Relaxed structures: Fm-3m RbCl(110) on P4/nmm Ba2OTe(001)

5 cells of RbCl(110) on 6 of Ba2OTe(001), with [1-11] along [120]; the film is strained by +3.2% and −2.7% in the plane and +0.6% along its normal. The learned potential PET-MAD placed the film on the substrate, for up to three pairs of terminations. DFT then relaxed up to 6 Å on each side of the interface, with the rest of the substrate held and the rest of the film rigid, and the same atoms of each slab alone.

The interface (48 Ba, 40 Cl, 24 O, 40 Rb and 24 Te atoms), relaxed in r2SCAN+rVV10:
176
Lattice="5.0417 10.0835 0 -10.0835 10.0835 0 0 0 50.4" pbc="T T F"
Ba 0.003 2.524 7.237
Ba -5.038 7.565 7.237
Ba 0.003 7.565 7.237
Ba -5.038 12.607 7.237
Ba 0.003 12.607 7.237
Ba -5.038 17.649 7.237
Te -2.519 5.045 7.559
Te 2.523 5.045 7.559
Te -7.561 10.087 7.559
Te -2.519 10.087 7.559
Te 2.523 10.087 7.559
Te -2.519 15.128 7.559
O 0.005 2.526 9.617
O -5.037 7.567 9.617
O 0.005 7.567 9.617
O -5.037 12.609 9.617
O 0.005 12.609 9.617
O -5.037 17.651 9.617
Ba -0.006 5.042 10.523
Ba -2.528 7.563 10.519
Ba 2.514 7.563 10.519
Ba -5.048 10.083 10.523
Ba -0.006 10.083 10.523
Ba 5.036 10.083 10.523
Ba -7.57 12.605 10.519
Ba -2.528 12.605 10.519
Ba 2.514 12.605 10.519
Ba -5.048 15.125 10.523
Ba -0.006 15.125 10.523
Ba -2.528 17.646 10.519
O -2.521 5.042 11.4
O 2.521 5.042 11.4
O -7.563 10.084 11.4
O -2.521 10.084 11.4
O 2.521 10.084 11.4
O -2.521 15.125 11.4
Te 0 2.521 13.485
Te -5.042 7.563 13.485
Te 0 7.563 13.485
Te -5.042 12.604 13.485
Te 0 12.604 13.485
Te -5.042 17.646 13.485
Ba -2.521 5.042 13.839
Ba 2.521 5.042 13.839
Ba -7.563 10.084 13.839
Ba -2.521 10.084 13.839
Ba 2.521 10.084 13.839
Ba -2.521 15.125 13.839
Ba 0 2.521 17.153
Ba -5.042 7.563 17.153
Ba 0 7.563 17.153
Ba -5.042 12.604 17.153
Ba 0 12.604 17.153
Ba -5.042 17.646 17.153
Te -2.521 5.042 17.507
Te 2.521 5.042 17.507
Te -7.563 10.084 17.507
Te -2.521 10.084 17.507
Te 2.521 10.084 17.507
Te -2.521 15.125 17.507
O 0 2.521 19.592
O -5.042 7.563 19.592
O 0 7.563 19.592
O -5.042 12.604 19.592
O 0 12.604 19.592
O -5.042 17.646 19.592
Ba -2.514 2.521 20.399
Ba -4.993 10.063 20.449
Ba -5.107 15.148 20.44
Ba -2.527 17.647 20.406
Ba -0.004 0.009 20.538
Ba 0.067 5.029 20.461
Ba -2.503 7.524 20.502
Ba 2.505 7.627 20.527
Ba -0.047 10.102 20.47
Ba -7.554 12.566 20.532
Ba -2.538 12.641 20.531
Ba -0.014 15.122 20.532
O -2.469 4.984 21.389
O -7.486 10.024 21.385
O -2.526 10.089 21.394
O 2.46 10.173 21.384
O -7.554 15.133 21.395
O -2.612 15.178 21.381
Te 0.165 2.419 23.419
Te -4.928 7.408 23.393
Te -0.001 7.566 23.425
Te -5.175 17.808 23.407
Te -0.167 12.783 23.526
Te -5.057 12.591 23.638
Ba -2.388 4.876 23.729
Ba 2.528 5.069 23.834
Ba -7.445 9.914 23.762
Ba -2.534 10.049 23.83
Ba 2.404 10.297 23.808
Ba -2.689 15.293 23.76
Rb -4.818 6.197 26.847
Cl 2.766 11.572 26.777
Cl 1.49 4.78 26.926
Cl -6.151 9.085 26.927
Cl -1.651 10.204 26.942
Rb -7.289 12.009 26.947
Rb -2.976 13.045 26.922
Cl -4.008 16.012 26.899
Rb -0.018 7.534 27.017
Rb -5.585 18.926 26.956
Rb -0.677 3.35 28.971
Cl -2.294 6.411 28.988
Rb 0.551 11.385 29.056
Cl 2.119 8.32 29.219
Rb -3.712 9.498 29.19
Cl -9.107 10.508 29.224
Cl -5.096 12.486 29.24
Cl -1.006 14.424 29.159
Rb -6.472 15.459 29.187
Rb -2.58 17.553 29.27
Cl 1.473 4.394 31.517
Rb -4.073 5.402 31.517
Rb -0.04 7.418 31.517
Cl -5.585 8.427 31.517
Rb 3.994 9.435 31.517
Cl -1.552 10.444 31.517
Rb -7.098 11.452 31.517
Cl 2.481 12.46 31.517
Rb -3.064 13.469 31.517
Cl -4.577 16.494 31.517
Rb -0.544 3.385 33.848
Cl -2.056 6.41 33.848
Cl 1.977 8.427 33.848
Rb -3.569 9.435 33.848
Cl -9.115 10.444 33.848
Rb 0.465 11.452 33.848
Cl -5.081 12.46 33.848
Cl -1.048 14.477 33.848
Rb -6.594 15.485 33.848
Rb -2.56 17.502 33.848
Cl 1.473 4.394 36.179
Rb -4.073 5.402 36.179
Rb -0.04 7.418 36.179
Cl -5.585 8.427 36.179
Rb 3.994 9.435 36.179
Cl -1.552 10.444 36.179
Rb -7.098 11.452 36.179
Cl 2.481 12.46 36.179
Rb -3.064 13.469 36.179
Cl -4.577 16.494 36.179
Rb -0.544 3.385 38.51
Cl -2.056 6.41 38.51
Cl 1.977 8.427 38.51
Rb -3.569 9.435 38.51
Cl -9.115 10.444 38.51
Rb 0.465 11.452 38.51
Cl -5.081 12.46 38.51
Cl -1.048 14.477 38.51
Rb -6.594 15.485 38.51
Rb -2.56 17.502 38.51
Cl 1.47 4.394 40.91
Rb -4.068 5.404 40.897
Rb -0.035 7.421 40.897
Cl -5.589 8.428 40.91
Rb 3.998 9.438 40.897
Cl -1.556 10.444 40.91
Rb -7.093 11.455 40.897
Cl 2.478 12.461 40.91
Rb -3.06 13.471 40.897
Cl -4.58 16.495 40.91
Rb -0.551 3.382 43.126
Rb -3.576 9.432 43.126
Rb 0.458 11.449 43.126
Rb -6.601 15.483 43.126
Rb -2.567 17.499 43.126
Cl -2.047 6.414 43.151
Cl 1.986 8.43 43.151
Cl -9.106 10.447 43.151
Cl -5.072 12.464 43.151
Cl -1.039 14.48 43.151

The strained slab of Fm-3m RbCl(110) alone (40 Cl and 40 Rb atoms), relaxed in r2SCAN+rVV10:
80
Lattice="5.0417 10.0835 0 -10.0835 10.0835 0 0 0 30.24" pbc="T T F"
Cl 1.482 4.404 6.976
Rb -4.072 5.41 7.015
Rb -0.039 7.412 7.013
Cl -5.577 8.441 6.978
Rb 4 9.429 7.018
Cl -1.54 10.448 6.98
Rb -7.103 11.447 7.01
Cl 2.49 12.475 6.979
Rb -3.054 13.46 7.016
Cl -4.564 16.509 6.979
Rb -0.537 3.399 9.23
Cl -2.056 6.423 9.235
Cl 1.98 8.43 9.232
Rb -3.564 9.446 9.231
Cl -9.116 10.455 9.236
Rb 0.478 11.453 9.228
Cl -5.081 12.466 9.227
Cl -1.044 14.486 9.234
Rb -6.584 15.488 9.227
Rb -2.55 17.51 9.232
Cl 1.477 4.402 11.63
Rb -4.069 5.41 11.63
Rb -0.035 7.427 11.63
Cl -5.581 8.435 11.63
Rb 3.998 9.444 11.63
Cl -1.548 10.452 11.63
Rb -7.094 11.46 11.63
Cl 2.486 12.469 11.63
Rb -3.06 13.477 11.63
Cl -4.573 16.502 11.63
Rb -0.539 3.394 13.961
Cl -2.052 6.419 13.961
Cl 1.981 8.435 13.961
Rb -3.565 9.444 13.961
Cl -9.11 10.452 13.961
Rb 0.469 11.46 13.961
Cl -5.077 12.469 13.961
Cl -1.044 14.486 13.961
Rb -6.59 15.494 13.961
Rb -2.556 17.511 13.961
Cl 1.477 4.402 16.292
Rb -4.069 5.41 16.292
Rb -0.035 7.427 16.292
Cl -5.581 8.435 16.292
Rb 3.998 9.444 16.292
Cl -1.548 10.452 16.292
Rb -7.094 11.46 16.292
Cl 2.486 12.469 16.292
Rb -3.06 13.477 16.292
Cl -4.573 16.502 16.292
Rb -0.539 3.394 18.623
Cl -2.052 6.419 18.623
Cl 1.981 8.435 18.623
Rb -3.565 9.444 18.623
Cl -9.11 10.452 18.623
Rb 0.469 11.46 18.623
Cl -5.077 12.469 18.623
Cl -1.044 14.486 18.623
Rb -6.59 15.494 18.623
Rb -2.556 17.511 18.623
Cl 1.474 4.403 21.023
Rb -4.064 5.413 21.01
Rb -0.031 7.43 21.01
Cl -5.585 8.436 21.023
Rb 4.003 9.447 21.01
Cl -1.551 10.453 21.023
Rb -7.089 11.463 21.01
Cl 2.482 12.47 21.023
Rb -3.056 13.48 21.01
Cl -4.576 16.503 21.023
Rb -0.546 3.391 23.239
Rb -3.572 9.441 23.239
Rb 0.462 11.458 23.239
Rb -6.597 15.491 23.239
Rb -2.563 17.508 23.239
Cl -2.043 6.422 23.264
Cl 1.99 8.439 23.264
Cl -9.102 10.456 23.264
Cl -5.068 12.472 23.264
Cl -1.035 14.489 23.264
